Relaxed structures: InAs0.125P0.875/In0.4375Ga0.5625As on InP(001)

Each layer is strained to the substrate's lattice, and an alloy is one quasirandom cell.

A superlattice of the two layers (As28Ga14In34P20), relaxed in r2SCAN:
96
Lattice="8.3226 0 0 0 8.3226 0 0 0 35.1989" pbc="T T T"
In 8.307 4.195 0.706
In 4.22 8.299 0.74
In 8.265 8.291 0.665
In 4.176 4.182 0.779
P 2.057 4.176 2.202
P 6.265 4.19 2.236
As 2.057 8.31 2.199
P 6.267 8.293 2.239
In 2.03 2.122 3.703
In 6.292 2.082 3.672
In 6.253 6.24 3.747
In 2.071 6.203 3.751
As 4.169 2.085 5.196
P 8.315 2.086 5.216
P 0 6.236 5.229
P 4.162 6.236 5.213
In 0.003 0.001 6.692
In 4.164 4.197 6.73
In 8.32 4.16 6.7
In 4.159 8.285 6.723
P 2.072 4.166 8.184
P 6.251 4.166 8.18
P 2.071 8.318 8.185
P 6.251 8.318 8.181
In 6.247 2.087 9.646
In 2.076 2.081 9.655
In 2.07 6.241 9.664
In 6.253 6.236 9.655
P 4.166 2.091 11.111
P 8.319 2.091 11.138
P 4.166 6.232 11.116
P 8.318 6.232 11.142
In 4.199 0.004 12.563
In 0.001 4.165 12.636
In 4.16 4.158 12.604
In 8.286 8.319 12.594
P 6.227 0 14.087
P 2.098 4.169 14.105
P 6.225 4.16 14.091
As 2.097 8.316 14.102
In 2.082 2.12 15.608
In 6.237 2.079 15.563
In 2.128 6.204 15.639
In 6.199 6.243 15.563
P 8.308 2.085 17.031
P 8.297 6.236 16.989
As 4.173 2.077 17.201
P 4.195 6.242 17.165
Ga 4.19 4.221 18.487
In 8.288 4.18 18.469
Ga 4.181 8.259 18.517
In 8.3 8.303 18.46
As 2.179 4.254 19.881
As 2.161 8.228 19.918
As 6.136 4.167 19.977
As 6.159 8.318 19.997
Ga 2.127 6.223 21.333
Ga 6.198 6.228 21.347
In 2.128 2.098 21.365
Ga 6.182 2.097 21.354
As 0 6.158 22.643
As 8.207 2.176 22.746
As 4.163 6.241 22.762
As 4.268 2.077 22.88
Ga 8.278 4.202 24.149
Ga 4.19 4.196 24.168
Ga 4.199 8.285 24.176
In 8.286 8.294 24.174
As 2.084 4.162 25.464
As 2.191 0.004 25.556
As 6.222 4.268 25.583
As 6.131 8.221 25.674
In 2.152 2.108 27.093
In 6.185 2.106 27.1
In 2.14 6.219 27.085
Ga 6.184 6.222 27.088
As 8.218 6.24 28.438
As 0.01 2.081 28.561
As 4.27 6.22 28.653
As 4.168 2.095 28.777
Ga 4.201 4.195 30.098
In 8.291 4.202 30.057
Ga 4.205 8.282 30.077
In 8.288 8.28 30.056
As 2.173 4.273 31.479
As 2.178 8.208 31.469
As 6.157 4.162 31.585
As 6.152 8.319 31.591
In 2.112 2.077 32.92
Ga 2.127 6.242 32.936
Ga 6.205 6.233 32.947
Ga 6.199 2.087 32.952
As 0.002 6.234 34.245
As 8.224 2.088 34.339
As 4.167 6.231 34.346
As 4.251 2.09 34.424
